Relaxed structures: amorphous SiO2/HfO2 with an oxide layer of 75% Yb and 25% Dy

Each slab has the added oxide between SiO2 below and HfO2 above. Learned potentials melted, quenched and relaxed it. DFT then relaxed only its middle, for up to 12 steps.

A slab (Dy2Hf24O108Si24Yb6), relaxed in r2SCAN:
164
Lattice="10.5 0 0 0 10.5 0 0 0 29" pbc="T T F"
O 8.038 7.598 5.253
O 1.297 8.131 5.338
O 9.515 9.741 5.275
O 1.598 0.231 5.503
O 1.614 5.299 5.455
O 8.597 4.931 5.638
O 6.602 9.758 5.732
O 2.584 2.646 5.752
Si 0.568 9.525 5.836
Si 8.099 9.102 5.883
O 4.185 0.449 6.213
Si 8.619 6.443 6.217
Si 1.216 6.733 6.179
Si 2.69 1.112 6.335
O 0.085 3.268 6.25
Si 1.607 3.85 6.26
O 10.165 6.702 6.618
Si 9.147 3.828 6.714
O 7.977 2.748 6.88
Si 5.559 10.349 6.871
O 2.138 6.81 7.514
O 8.351 9.051 7.494
O 0.426 9.484 7.462
O 6.371 1.012 7.619
O 7.773 6.522 7.589
O 2.039 4.202 7.779
O 2.243 1.185 7.905
O 9.152 0.88 8.08
Si 7.746 1.691 8.075
O 5.19 9.317 8.103
O 9.245 4.48 8.222
Si 9.56 9.828 8.25
Si 2.451 5.575 8.527
O 6.657 4.666 8.849
Si 8.066 5.465 8.77
O 4.051 5.562 8.772
O 4.197 2.979 8.909
Si 2.809 2.104 9.205
Si 5.04 4.372 9.327
Si 6.21 8.913 9.324
O 7.573 2.228 9.594
O 10.022 9.275 9.712
O 7.2 9.966 9.831
O 1.646 5.607 9.921
O 6.046 7.475 9.925
O 1.601 2.964 9.966
O 8.421 6.151 10.181
O 3.162 1.059 10.402
Si 1.284 4.299 10.826
O 2.044 8.597 10.756
O 5.096 4.513 10.915
Si 0.427 8.846 10.98
Si 7.148 1.992 11.143
O 5.574 1.554 11.23
O 10.249 4.659 11.335
Si 4.254 0.733 11.537
Dy 6.256 6.102 11.548
Si 9.431 6.098 11.476
O 10.351 7.401 11.518
O 4.376 9.609 11.604
O 7.479 3.39 11.906
O 4.187 7.056 11.917
Si 3.264 8.425 11.86
O 7.875 0.868 12.087
O 0.234 9.989 12.095
O 2.107 4.325 12.208
O 0.012 2.151 12.723
O 8.443 5.837 12.71
O 3.707 1.119 13.048
Si 0.126 0.609 13.249
Yb 9.04 3.663 13.244
O 2.503 8.274 13.282
Yb 2.948 5.993 13.351
Yb 2.273 2.759 13.702
Hf 7.506 0.59 13.968
O 1.463 0.687 14.152
O 3.944 4.292 14.195
O 9.499 0.143 14.355
O 5.705 1.047 14.586
O 1.26 6.308 14.622
O 7.283 9.214 14.611
Si 4.155 0.697 14.665
O 8.136 2.401 14.718
O 0.757 3.326 15.148
O 6.543 6.114 15.222
O 3.979 9.655 15.198
O 3.993 6.839 15.275
Yb 2.115 8.225 15.429
O 3.284 1.76 15.519
Yb 5.69 8.254 15.503
O 8.905 4.639 15.803
O 9.118 7.17 15.756
Hf 4.671 5.011 15.867
Hf 0.614 5.106 16.027
Si 8.003 6.036 16.026
Yb 1.278 1.239 16.227
Dy 9.079 9.281 16.183
O 0.794 9.635 16.392
O 2.646 4.677 16.493
Hf 8.094 2.698 16.685
O 6.192 3.662 16.806
O 7.473 0.818 16.894
O 1.417 6.956 17.339
O 9.899 1.479 17.441
O 6.625 8.711 17.359
O 7.511 6.125 17.562
O 4.568 5.537 17.938
O 0.516 4.404 17.982
O 4.465 0.121 18.336
Hf 6.376 10.463 18.309
O 2.035 1.216 18.425
Hf 2.64 4.996 18.434
O 9.267 8.649 18.374
O 8.13 3.604 18.582
Hf 5.974 4.211 18.76
O 3.738 3.384 18.944
Hf 0.467 7.634 18.969
Hf 0.262 0.778 19.105
Hf 7.668 7.481 19.068
Hf 3.797 1.482 19.498
O 5.903 2.192 19.518
Hf 9.732 4.304 19.509
O 9.419 6.312 19.467
O 1.016 9.453 19.716
O 6.539 5.892 19.801
O 1.485 6.008 19.782
O 6.837 9.314 19.797
O 0.293 2.557 19.916
O 2.717 0.727 21.358
O 7.967 0.726 21.362
O 2.714 4.227 21.36
O 7.966 4.226 21.364
O 2.717 7.726 21.357
O 7.968 7.725 21.363
O 0.188 0.726 21.551
O 5.439 0.727 21.555
O 0.187 4.227 21.555
O 5.437 4.224 21.554
O 0.188 7.727 21.554
O 5.441 7.725 21.554
Hf 1.303 2.478 21.842
Hf 6.554 2.477 21.847
Hf 1.302 5.978 21.841
Hf 6.553 5.974 21.845
Hf 1.304 9.476 21.839
Hf 6.555 9.476 21.844
Hf 3.967 0.725 22.944
Hf 9.22 0.725 22.946
Hf 3.966 4.224 22.945
Hf 9.217 4.226 22.948
Hf 3.967 7.725 22.942
Hf 9.218 7.726 22.947
O 2.671 2.478 23.317
O 7.923 2.478 23.322
O 2.67 5.981 23.316
O 7.921 5.978 23.321
O 2.672 9.479 23.314
O 7.922 9.479 23.32
O 5.114 2.475 23.372
O 10.365 2.474 23.368
O 5.112 5.974 23.367
O 10.364 5.977 23.369
O 5.114 9.474 23.367
O 10.365 9.476 23.367

A slab (Dy2Hf24O108Si24Yb6), relaxed in r2SCAN:
164
Lattice="10.5 0 0 0 10.5 0 0 0 29" pbc="T T F"
O 3.55 8.438 5.203
O 6.117 7.909 5.265
O 8.722 7.001 5.436
O 0.806 8.001 5.398
O 2.307 5.9 5.644
Si 2.321 7.546 5.825
O 5.354 0.035 5.862
O 6.654 5.325 5.906
Si 4.986 8.916 5.89
Si 7.18 6.887 5.995
O 6.625 2.439 6.267
Si 10.06 7.42 6.302
O 7.717 10.283 6.731
Si 6.469 0.862 6.787
O 0.992 3.598 6.838
Si 6.401 3.985 6.848
Si 1.484 5.181 6.893
O 0.138 6.085 7.063
O 4.889 4.062 7.418
O 2.421 7.739 7.44
O 9.618 8.591 7.354
O 7.299 7.582 7.481
O 4.834 8.659 7.496
Si 8.091 9.01 7.718
O 7.447 4.266 8.047
O 2.571 5.163 8.119
Si 1.266 2.675 8.173
O 0.709 1.144 8.286
Si 3.432 8.661 8.29
O 2.777 10.134 8.283
O 6.251 1.048 8.412
O 2.889 2.609 8.364
Si 3.678 4.028 8.484
Si 1.544 0.117 9.191
O 7.705 9.446 9.212
O 0.571 3.3 9.476
Si 7.537 4.798 9.587
O 0.573 9.422 9.6
Si 6.85 0.253 9.728
O 9.049 5.399 9.688
O 3.639 8.077 9.766
O 4.006 4.472 9.977
O 6.52 5.937 10.147
O 0.475 7.074 10.263
O 8.113 1.019 10.491
O 2.032 0.637 10.642
O 7.446 3.548 10.598
Dy 2.815 6.137 10.684
Si 10.033 5.9 10.826
O 5.765 10.428 10.837
Si 0.698 8.567 10.952
Si 0.636 3.319 11.087
O 0.761 4.922 11.263
Si 8.164 2.365 11.422
Si 6.057 6.601 11.584
O 9.747 2.742 11.677
O 2.013 2.857 11.784
O 6.488 8.144 11.786
O 2.059 8.365 11.804
Yb 4.329 9.036 11.778
O 4.47 6.689 11.864
O 10.021 8.845 11.99
Si 2.341 1.288 12.105
O 9.308 6.167 12.221
O 3.828 0.812 12.471
Dy 8.041 9.624 12.616
O 7.354 1.996 12.743
O 6.776 5.754 12.782
O 1.232 0.995 13.25
Si 8.166 6.244 13.419
O 1.549 5.941 13.639
Yb 5.566 1.545 13.695
Yb 0.29 7.625 13.781
O 8.513 7.727 13.945
O 6.396 10.094 14.047
O 9.3 0.139 14.066
O 4.102 8.985 14.128
Si 0.333 0.227 14.377
O 8.562 5.143 14.522
O 1.196 9.326 14.463
O 3.578 1.6 14.959
Si 5.501 9.091 14.984
O 5.71 2.947 15.425
Hf 1.769 5.313 15.417
O 3.405 4.244 15.544
Yb 2.896 10.161 15.484
O 6.019 7.707 15.558
Si 4.133 2.841 15.817
O 0.734 0.727 15.904
O 0.324 4.078 15.953
O 0.851 7.052 15.985
Hf 8.833 4.398 16.27
O 5.06 10.093 16.268
O 4.06 2.507 17.426
O 9.19 2.802 17.456
O 7.38 5.257 17.484
O 2.259 9.447 17.522
Yb 6.183 7.235 17.585
O 9.8 5.569 17.696
O 1.88 5.376 17.778
O 10.159 8.953 17.834
O 7.4 9.125 17.753
Hf 0.646 0.237 17.864
O 6.767 1.853 17.981
O 1.53 2.085 17.988
Yb 5.765 3.809 18.047
Hf 0.629 7.203 17.972
Hf 5.951 0.007 18.102
O 4.709 5.782 18.123
Hf 0.521 3.782 18.156
O 4.91 8.627 18.599
O 9.584 0.502 19.133
O 4.343 0.489 19.27
Hf 3.137 2.114 19.276
Hf 8.321 2.111 19.259
Hf 3.229 5.398 19.317
Hf 8.631 9.036 19.29
Hf 3.218 9.222 19.307
Hf 8.487 5.552 19.364
O 9.768 7.21 19.548
O 2.155 7.352 19.536
O 4.33 3.711 19.641
O 1.822 0.268 19.748
O 9.671 3.811 19.66
O 7.226 7.213 19.674
O 7.178 0.178 19.823
O 1.844 3.837 19.788
O 7.126 3.865 19.762
O 3.042 2.056 21.413
O 8.291 2.053 21.411
O 3.043 5.545 21.411
O 8.291 5.55 21.41
O 3.045 9.046 21.407
O 8.297 9.047 21.41
O 0.512 2.048 21.602
O 5.763 2.05 21.605
O 0.513 5.547 21.602
O 5.764 5.548 21.607
O 0.517 9.048 21.609
O 5.768 9.047 21.599
Hf 1.629 0.3 21.892
Hf 6.881 0.3 21.887
Hf 1.632 3.799 21.893
Hf 6.881 3.799 21.893
Hf 1.632 7.297 21.889
Hf 6.884 7.297 21.893
Hf 4.294 2.048 22.998
Hf 9.543 2.049 22.996
Hf 4.294 5.546 22.999
Hf 9.546 5.548 22.996
Hf 4.297 9.046 22.991
Hf 9.544 9.047 22.998
O 0.188 0.3 23.421
O 2.998 0.301 23.362
O 5.439 0.295 23.412
O 8.245 0.302 23.364
O 0.192 3.796 23.419
O 2.999 3.805 23.372
O 5.443 3.795 23.423
O 8.249 3.805 23.369
O 0.194 7.296 23.419
O 3.001 7.299 23.361
O 5.444 7.3 23.419
O 8.252 7.3 23.368

A slab (Dy2Hf24O108Si24Yb6), relaxed in r2SCAN:
164
Lattice="10.5 0 0 0 10.5 0 0 0 29" pbc="T T F"
O 10.174 3.996 5.211
O 0.719 6.55 5.278
O 10.313 9.225 5.371
O 7.575 3.194 5.512
O 9.475 1.37 5.602
O 2.319 4.42 5.589
O 6.128 1.006 5.688
Si 0.816 5 5.843
Si 9.132 2.937 5.919
O 4.923 3.544 5.863
Si 0.765 8.012 5.982
O 2.261 8.677 6.042
O 4.152 6.164 6.131
Si 6.217 2.586 6.19
Si 10.264 0.127 6.255
O 5.412 8.695 6.265
O 3.888 0.28 6.442
Si 3.755 4.588 6.362
O 1.303 0.606 6.471
Si 5.433 10.312 6.583
Si 2.505 10.096 6.844
Si 4.936 7.294 7.008
O 0.504 5.069 7.441
O 9.269 3.171 7.523
O 6.242 6.45 7.455
O 0.287 7.834 7.526
O 9.679 10.195 7.718
O 6.409 2.52 7.815
O 3.454 4.271 7.926
O 8.171 8.088 7.876
O 6.099 10.469 8.066
Si 9.75 4.507 8.308
O 4.032 7.667 8.312
Si 9.619 8.668 8.276
O 8.523 5.543 8.434
Si 7.463 6.754 8.448
O 2.544 9.824 8.436
Si 6.594 1.3 8.876
Si 2.99 8.378 9.277
Si 3.195 4.91 9.433
O 7.805 0.68 9.745
O 2.551 6.433 9.733
O 10.088 4.053 9.806
O 10.145 8.614 9.787
O 6.886 6.947 9.921
O 5.778 2.14 10.102
O 2.143 3.928 10.195
O 4.571 4.608 10.22
O 3.045 8.674 10.819
O 0.71 0.406 10.881
Si 5.591 3.536 10.942
Si 0.733 4.033 10.92
O 6.897 4.514 11.102
Si 10.363 9.536 11.086
Si 6.952 6.139 11.339
Si 7.607 0.383 11.373
O 0.565 5.476 11.747
O 8.859 9.794 11.671
O 8.516 6.399 11.805
O 6.321 10.052 11.831
O 0.579 2.816 11.966
Yb 2.098 7.215 12.067
O 7.956 1.701 12.179
Si 1.017 1.253 12.259
O 5.893 6.795 12.32
O 0.542 8.653 12.255
O 5.054 3.185 12.428
Si 9.692 5.822 12.697
O 2.53 1.151 12.793
Yb 5.64 8.681 13.213
O 10.481 0.775 13.391
O 9.433 4.498 13.56
Yb 8.993 2.393 13.802
O 10.22 6.807 13.854
O 3.031 7.031 13.915
Yb 9.414 9.278 13.861
Si 5.24 3.115 14.041
O 3.966 9.761 14.095
Si 3.219 0.713 14.221
O 7.404 8.614 14.397
O 6.784 2.833 14.504
O 4.324 1.857 14.604
O 4.701 4.46 14.771
O 1.815 4.537 14.949
O 8.786 0.659 15.247
Hf 0.105 5.245 15.306
O 2.11 0.377 15.382
Hf 3.363 5.708 15.439
Dy 2.722 8.74 15.782
O 9.678 8.654 15.803
O 9.758 3.452 15.88
O 1.299 6.957 16.068
O 4.571 7.328 16.114
Yb 7.169 1.683 16.233
Hf 7.597 8.726 16.41
O 6.306 10.308 16.428
Dy 10.434 0.465 16.814
O 8.237 6.936 17.333
O 10.292 5.463 17.408
Hf 10.411 7.584 17.445
O 1.13 9.257 17.47
O 1.097 2.212 17.668
O 3.235 5.721 17.654
O 8.751 1.928 17.798
O 8.869 9.529 17.849
Hf 10.084 3.504 17.905
O 3.599 9.062 17.883
O 6.075 2.145 18.014
Hf 4.687 7.197 18.137
Yb 5.071 0.162 18.208
O 6.292 8.575 18.31
O 5.992 5.859 18.837
Hf 7.848 5.911 19.088
O 1.054 7.362 19.172
Hf 2.098 9.218 19.321
Hf 7.497 2.013 19.424
Hf 2.239 5.515 19.423
Hf 2.067 2.111 19.488
O 0.882 3.995 19.457
O 8.52 3.989 19.457
Hf 7.782 9.362 19.512
O 1.052 0.393 19.585
O 3.538 0.623 19.723
O 6.396 0.315 19.757
O 3.394 3.9 19.907
O 3.572 7.361 19.869
O 8.69 7.521 19.911
O 8.826 0.551 19.989
O 2.349 2.235 21.523
O 7.6 2.237 21.528
O 2.341 5.721 21.526
O 7.59 5.721 21.528
O 2.348 9.225 21.525
O 7.6 9.225 21.526
O 4.874 2.23 21.721
O 10.123 2.227 21.718
O 4.867 5.729 21.727
O 10.117 5.723 21.722
O 4.87 9.226 21.721
O 10.124 9.222 21.714
Hf 3.759 0.48 22.009
Hf 9.01 0.474 22.008
Hf 3.753 3.978 22.013
Hf 9 3.974 22.014
Hf 3.753 7.477 22.013
Hf 9.005 7.473 22.01
Hf 1.091 2.226 23.106
Hf 6.342 2.229 23.11
Hf 1.086 5.722 23.11
Hf 6.337 5.727 23.113
Hf 1.09 9.222 23.106
Hf 6.34 9.226 23.108
O 2.381 0.478 23.474
O 5.193 0.478 23.536
O 7.633 0.479 23.475
O 10.443 0.472 23.533
O 2.377 3.975 23.484
O 5.186 3.978 23.542
O 7.627 3.978 23.489
O 10.436 3.973 23.54
O 2.378 7.474 23.481
O 5.189 7.481 23.543
O 7.63 7.475 23.479
O 10.439 7.475 23.538

A slab (Dy2Hf24O108Si24Yb6), relaxed in r2SCAN:
164
Lattice="10.5 0 0 0 10.5 0 0 0 29" pbc="T T F"
O 3.506 0.895 5.101
O 6.03 0.002 5.229
O 8.492 1.073 5.329
O 0.724 1.404 5.252
O 3.828 8.836 5.54
Si 4.524 10.298 5.764
Si 2.151 1.126 5.984
Si 9.848 1.529 6.109
O 1.508 7.546 6.102
Si 7.138 0.727 6.174
O 4.62 3.964 6.214
O 7.426 4.479 6.158
O 1.972 4.996 6.31
O 9.909 5.659 6.392
O 9.697 3.078 6.515
Si 2.565 8.672 6.585
O 6.497 2.115 6.745
O 1.912 10.171 6.706
Si 6.124 3.7 6.816
Si 0.924 6.165 6.776
O 2.488 2.455 6.88
Si 3.104 3.962 6.881
Si 8.919 4.444 6.864
O 4.598 0.019 7.402
O 9.974 0.565 7.422
O 7.571 10.186 7.358
O 3.237 8.404 8.059
Si 8.942 10.105 8.24
O 3.309 4.565 8.346
O 0.801 6.593 8.345
O 6.092 4.233 8.36
O 8.658 4.427 8.482
O 9.435 8.549 8.475
Si 4.135 9.627 8.687
O 7.631 2.337 9.289
Si 7.359 3.927 9.328
Si 10.465 7.613 9.265
O 5.52 8.903 9.287
O 8.629 0.091 9.761
O 3.696 0.046 9.943
Si 3.004 4.451 9.939
O 0.94 8.66 10.05
O 9.647 6.741 10.346
Si 7.761 1.266 10.479
O 1.53 3.912 10.536
O 4.083 3.38 10.631
O 3.127 5.878 10.692
Si 6.04 8.226 10.701
O 6.161 0.946 10.77
O 7.227 4.411 10.844
O 5.635 6.731 10.907
Si 4.849 0.146 11.111
O 7.633 8.345 11.101
Si 8.864 7.394 11.635
Si 0.978 8.823 11.656
O 8.385 1.838 11.818
O 5.226 9.234 11.77
Si 3.995 2.837 12.149
O 1.516 10.298 12.095
O 3.933 1.125 12.191
Si 1.329 4.002 12.181
Si 2.767 6.424 12.193
O 2.197 7.914 12.182
O 10.029 8.405 12.284
Yb 8.588 3.844 12.378
O 8.415 6.155 12.547
Yb 6.09 5.706 12.634
O 1.452 5.546 12.681
O 2.604 3.23 12.796
O 0.078 3.373 12.946
Si 2.683 0.193 13.141
O 5.116 3.464 13.097
O 3.978 6.322 13.227
O 3.618 9.671 13.893
O 7.268 4.058 13.973
O 2.11 1.165 14.243
O 6.363 6.931 14.299
Si 6.019 3.145 14.517
O 6.047 1.555 14.629
Yb 4.536 7.851 14.848
Yb 0.495 2.317 15.052
O 9.053 1.816 15.935
O 5.584 3.837 15.897
O 1.45 3.984 15.918
Dy 0.22 5.891 15.932
Dy 3.361 0.192 16.005
Yb 7.195 0.411 15.965
Yb 7.14 6.004 16.039
O 9.059 4.628 16.113
O 2.421 8.529 16.075
O 5.408 9.526 16.136
O 9.089 7.384 16.233
O 5.027 6.843 16.628
O 1.432 1.424 16.733
O 6.957 1.832 17.542
Hf 8.739 3.092 17.479
O 3.897 1.824 17.558
Hf 2.041 3.057 17.704
O 7.582 9.789 17.763
O 3.69 4.322 17.912
O 7.146 4.471 17.871
O 0.727 6.683 17.94
O 7.136 7.248 17.921
Hf 1.883 8.46 17.949
O 0.105 9.529 17.9
Hf 5.416 3.188 18.005
Hf 8.939 8.275 18.018
O 3.584 9.746 18.007
O 0.119 3.76 18.146
Hf 5.221 8.207 18.054
O 3.325 7.311 18.654
O 9.085 1.599 19.002
Hf 7.251 0.517 19.347
Hf 0.209 0.413 19.406
Hf 3.754 0.636 19.413
O 1.909 1.673 19.364
Hf 0.056 5.352 19.419
Hf 7.227 5.798 19.438
O 9.066 6.821 19.438
Hf 3.823 5.601 19.453
O 5.484 1.72 19.552
O 5.485 6.837 19.646
O 5.539 9.676 19.747
O 5.478 4.34 19.819
O 8.839 4.361 19.898
O 1.958 4.663 19.852
O 1.851 9.584 19.863
O 8.94 9.676 19.913
O 0.198 0.313 21.502
O 3.693 0.311 21.506
O 7.197 0.312 21.508
O 0.199 5.561 21.498
O 3.684 5.562 21.498
O 7.189 5.561 21.494
O 0.199 3.035 21.701
O 3.696 3.035 21.699
O 7.2 3.036 21.696
O 0.192 8.287 21.693
O 3.692 8.286 21.699
O 7.194 8.285 21.69
Hf 1.947 4.153 21.986
Hf 5.446 4.151 21.98
Hf 8.95 4.15 21.983
Hf 1.942 9.403 21.987
Hf 5.444 9.403 21.99
Hf 8.944 9.403 21.986
Hf 0.198 1.564 23.09
Hf 3.698 1.566 23.089
Hf 7.199 1.568 23.089
Hf 0.192 6.817 23.083
Hf 3.69 6.813 23.084
Hf 7.191 6.816 23.079
O 5.439 5.522 23.449
O 8.943 5.525 23.45
O 1.945 0.272 23.461
O 5.447 0.273 23.463
O 8.951 0.273 23.459
O 1.949 2.715 23.517
O 5.45 2.715 23.509
O 8.948 2.716 23.516
O 1.943 5.523 23.46
O 1.939 7.966 23.513
O 5.444 7.963 23.511
O 8.94 7.965 23.51

A slab (Dy2Hf24O108Si24Yb6), relaxed in r2SCAN:
164
Lattice="10.5 0 0 0 10.5 0 0 0 29" pbc="T T F"
O 4.682 3.587 5.281
O 3.889 1.062 5.365
O 7.399 4.626 5.393
O 5.248 6.187 5.359
O 4.439 8.883 5.455
O 2.062 2.992 5.718
O 0.279 1.008 5.798
Si 5.783 4.693 5.776
Si 3.622 2.554 6.004
O 9.86 3.636 5.969
O 9.553 6.292 6.127
O 8.658 9.953 6.054
Si 5.192 7.603 6.153
Si 4.602 10.347 6.162
O 6.201 0.14 6.33
Si 0.587 2.57 6.29
Si 8.778 4.847 6.293
O 6.732 8.081 6.43
O 0.325 8.695 6.565
Si 10.162 10.208 6.595
Si 7.301 9.563 6.833
Si 10.303 7.266 7.219
O 5.727 4.439 7.369
O 4.367 7.405 7.524
O 3.867 2.398 7.624
O 4.069 10.345 7.708
O 8.222 4.952 7.84
O 1.017 6.368 7.835
O 0.714 2.523 7.905
O 10.142 0.188 8.149
O 7.586 9.566 8.435
Si 6.739 4.906 8.527
O 9.318 7.638 8.463
Si 4.22 1.172 8.65
Si 10.347 1.604 8.917
Si 4.479 6.776 8.997
O 3.251 5.656 9.105
O 8.944 2.332 9.239
O 5.981 6.191 9.156
Si 1.672 6.033 9.287
Si 8.478 8.621 9.401
O 5.581 1.196 9.557
O 6.891 3.873 9.737
O 3.086 1.394 9.769
O 0.709 4.949 10.093
O 4.156 7.933 10.071
O 0.572 1.371 10.326
O 1.608 7.289 10.278
Si 8.075 3.021 10.393
O 7.663 7.723 10.537
O 2.155 9.707 10.52
O 9.557 9.11 10.571
Si 2.018 0.781 10.807
Si 2.765 8.274 10.875
Si 5.736 1.594 11.155
O 8.97 4.045 11.348
O 7.362 1.953 11.374
Si 10.31 5.052 11.427
O 4.884 2.83 11.649
Si 8.911 7.971 11.595
O 9.702 6.531 11.824
O 5.467 0.291 12.144
O 2.205 1.116 12.355
O 2.981 8.053 12.421
O 0.438 4.393 12.769
O 8.582 8.698 12.976
Yb 4.466 3.668 13.49
O 2.87 5.143 13.533
O 6.425 4.715 13.616
Si 5.318 0.247 13.759
Yb 8.463 4.099 13.755
O 6.562 7.487 14.011
Si 1.422 4.453 14.16
Yb 2.544 7.295 14.235
O 4.687 1.626 14.349
Si 7.567 8.728 14.258
Dy 2.192 0.596 14.365
O 6.72 10.144 14.385
O 4.213 9.699 14.455
O 2.287 3.076 14.743
O 1.358 9.024 14.678
O 0.994 5.921 14.857
O 8.038 2.568 15.123
O 10.408 3.766 15.103
Hf 6.239 5.947 15.233
O 0.155 0.718 15.371
O 8.114 5.39 15.47
O 8.62 8.645 15.509
O 4.978 4.233 15.674
Hf 10.454 9.185 16.02
Hf 9.637 2.176 16.189
O 3.469 7.68 16.263
Hf 4.545 9.312 16.411
Yb 10.17 5.544 16.514
O 6.12 7.997 16.458
Dy 3.44 2.855 16.652
O 2.947 0.394 16.815
Yb 6.869 3.385 16.786
O 0.547 7.521 17.001
O 5.403 1.967 17.222
O 6.167 5.492 17.44
O 8.442 1.265 17.528
O 9.225 3.747 17.604
O 1.878 4.979 17.567
O 0.167 10.114 17.814
Yb 2.344 7.075 17.93
O 8.767 6.27 18.046
Hf 7.119 7.423 18.103
O 5.348 10.043 18.198
O 1.776 2.398 18.345
Hf 1.805 0.395 18.667
O 8.113 8.911 18.786
O 2.762 8.961 18.906
O 4.09 3.482 18.995
O 5.22 7.41 18.998
Hf 8.881 0.157 19.084
Hf 5.456 1.777 19.136
O 6.752 3.506 19.089
Hf 8.712 4.741 19.286
Hf 5.306 5.156 19.262
Hf 1.967 4.172 19.355
O 0.151 5.144 19.742
Hf 4.561 9.145 19.681
O 3.342 5.813 19.753
O 0.131 0.843 19.91
O 3.726 0.751 19.852
O 7.081 0.863 19.91
O 7.111 5.997 19.904
O 1.823 4.673 21.489
O 5.322 4.673 21.488
O 8.817 4.675 21.491
O 1.833 9.923 21.485
O 5.334 9.923 21.49
O 8.828 9.925 21.486
O 1.825 1.952 21.679
O 5.327 1.951 21.686
O 8.826 1.955 21.682
O 1.827 7.202 21.683
O 5.329 7.202 21.685
O 8.828 7.203 21.684
Hf 0.075 0.84 21.965
Hf 3.576 0.838 21.969
Hf 7.077 0.838 21.972
Hf 0.076 6.089 21.971
Hf 3.577 6.089 21.97
Hf 7.076 6.088 21.973
Hf 1.823 3.424 23.072
Hf 5.323 3.426 23.074
Hf 8.823 3.425 23.076
Hf 1.83 8.677 23.071
Hf 5.331 8.676 23.075
Hf 8.83 8.676 23.072
O 0.068 4.72 23.445
O 3.572 4.723 23.446
O 7.066 4.72 23.449
O 0.079 9.972 23.438
O 3.581 9.974 23.446
O 7.082 9.972 23.448
O 0.075 2.277 23.496
O 3.571 2.281 23.494
O 7.075 2.278 23.5
O 0.08 7.53 23.499
O 3.578 7.532 23.494
O 7.08 7.528 23.5

A slab (Dy2Hf24O108Si24Yb6), relaxed in r2SCAN:
164
Lattice="10.5 0 0 0 10.5 0 0 0 29" pbc="T T F"
O 6.951 3.549 5.185
O 6.337 0.711 5.255
O 8.089 6.135 5.511
O 4.456 2.57 5.556
O 9.718 8.455 5.567
Si 6.037 2.273 5.696
O 7.079 8.586 5.737
O 1.895 8.942 5.719
O 0.237 0.528 5.862
Si 8.378 7.651 6.103
O 2.039 2.406 6.192
Si 7.242 4.876 6.157
O 3.613 6.975 6.246
Si 0.393 9.435 6.161
O 4.548 9.423 6.226
Si 6.135 9.835 6.176
O 5.799 5.492 6.551
Si 3.227 8.515 6.574
O 9.952 2.892 6.683
Si 0.662 1.818 6.768
Si 3.451 2.865 6.811
O 3.433 4.455 7.093
Si 4.321 5.8 7.117
O 6.229 2.314 7.294
O 8.01 4.345 7.502
O 8.595 7.397 7.69
O 6.647 10.227 7.673
O 0.296 9.447 7.774
Si 8.977 3.139 7.965
O 2.76 8.645 8.148
O 3.767 2.085 8.228
Si 6.831 1.205 8.294
O 0.946 1.65 8.379
O 8.358 1.677 8.397
O 4.397 6.359 8.613
Si 1.286 8.733 8.835
O 6.788 6.385 9.043
O 0.512 7.299 9.012
O 5.497 4.076 9.233
Si 8.229 7.037 9.218
O 9.963 3.49 9.263
Si 4.79 2.621 9.441
O 5.95 1.475 9.628
Si 5.5 5.663 9.573
Si 0.356 2.162 9.825
Yb 0.462 5.546 9.991
O 9.019 5.952 10.077
O 8.034 8.412 10.111
O 1.333 9.483 10.241
O 9.911 1.29 10.793
O 1.471 2.897 10.78
O 4.02 2.876 10.814
O 5.28 6.012 11.118
O 4.058 8.418 11.593
Si 2.781 2.378 11.704
Si 7.986 8.626 11.692
O 0.874 6.254 11.871
O 2.88 0.842 11.983
Si 5.049 7.302 12.074
Dy 2.186 9.394 12.116
O 8.253 10.176 12.084
Si 9.5 0.762 12.306
O 6.628 7.955 12.438
O 9.151 7.792 12.485
Si 10.486 6.933 12.974
O 0.302 0.192 13.075
O 2.858 3.161 13.145
O 8.925 1.893 13.338
O 4.441 6.521 13.395
O 0.964 8.028 13.771
O 9.695 5.991 14.045
O 5.357 2.881 14.31
Si 3.745 2.734 14.443
Yb 8.018 7.35 14.559
O 4.276 8.758 14.589
Yb 7.311 1.94 14.742
Si 4.528 7.187 14.867
O 3.321 1.243 14.998
Dy 0.232 1.234 15.149
O 9.399 8.778 15.208
O 6.029 6.678 15.319
Si 0.491 8.503 15.342
O 6.451 0.074 15.525
O 0.855 3.314 15.711
O 3.478 3.721 15.724
Hf 4.539 10.313 15.688
O 1.28 9.843 15.83
O 8.784 0.998 16.036
Yb 10.247 5.181 15.992
Yb 5.441 4.66 16.11
O 3.61 6.589 16.055
O 7.223 3.489 16.196
O 0.864 7.136 16.189
O 8.474 6.512 16.413
Hf 2.206 3.316 17.305
O 4.068 9.533 17.379
Hf 7.689 10.487 17.375
O 0.905 1.673 17.691
O 9.299 4.312 17.695
O 1.211 5.108 17.72
Hf 2.401 6.747 17.699
O 6.473 8.698 17.691
O 6.261 1.518 17.767
O 6.506 5.271 17.97
Yb 2.245 0.007 18.133
O 3.495 1.926 18.107
O 3.759 4.694 18.075
Hf 7.69 7.138 18.079
Hf 7.651 3.224 18.228
O 1.562 8.5 18.223
O 8.947 9.013 18.208
O 8.588 1.362 18.579
O 3.933 7.096 19.033
Hf 5.041 8.824 19.243
O 9.172 6.723 19.341
Hf 5.019 1.46 19.353
Hf 10.302 1.815 19.414
Hf 10.298 4.987 19.375
Hf 5.081 5.37 19.377
Hf 10.464 8.42 19.387
O 6.047 3.37 19.726
O 3.764 10.346 19.718
O 1.133 3.386 19.776
O 1.123 6.692 19.838
O 6.346 7.018 19.826
O 0.7 10.423 19.788
O 6.339 10.372 19.815
O 8.976 3.447 19.89
O 5.137 1.632 21.474
O 10.388 1.631 21.467
O 5.137 5.131 21.474
O 10.388 5.132 21.468
O 5.138 8.631 21.473
O 10.389 8.631 21.469
O 2.415 1.627 21.669
O 7.663 1.627 21.669
O 2.415 5.127 21.667
O 7.664 5.128 21.668
O 2.417 8.627 21.665
O 7.666 8.626 21.669
Hf 1.303 3.377 21.952
Hf 6.552 3.377 21.957
Hf 1.303 6.877 21.951
Hf 6.552 6.877 21.957
Hf 1.304 10.377 21.952
Hf 6.553 10.376 21.958
Hf 3.888 1.625 23.058
Hf 9.14 1.626 23.053
Hf 3.887 5.126 23.058
Hf 9.139 5.126 23.054
Hf 3.888 8.625 23.056
Hf 9.14 8.625 23.055
O 5.184 3.378 23.431
O 10.435 3.378 23.424
O 5.184 6.88 23.431
O 10.436 6.879 23.426
O 5.184 10.379 23.43
O 10.435 10.38 23.425
O 2.743 3.377 23.48
O 7.995 3.377 23.48
O 2.742 6.876 23.479
O 7.995 6.876 23.482
O 2.743 10.376 23.48
O 7.995 10.376 23.481
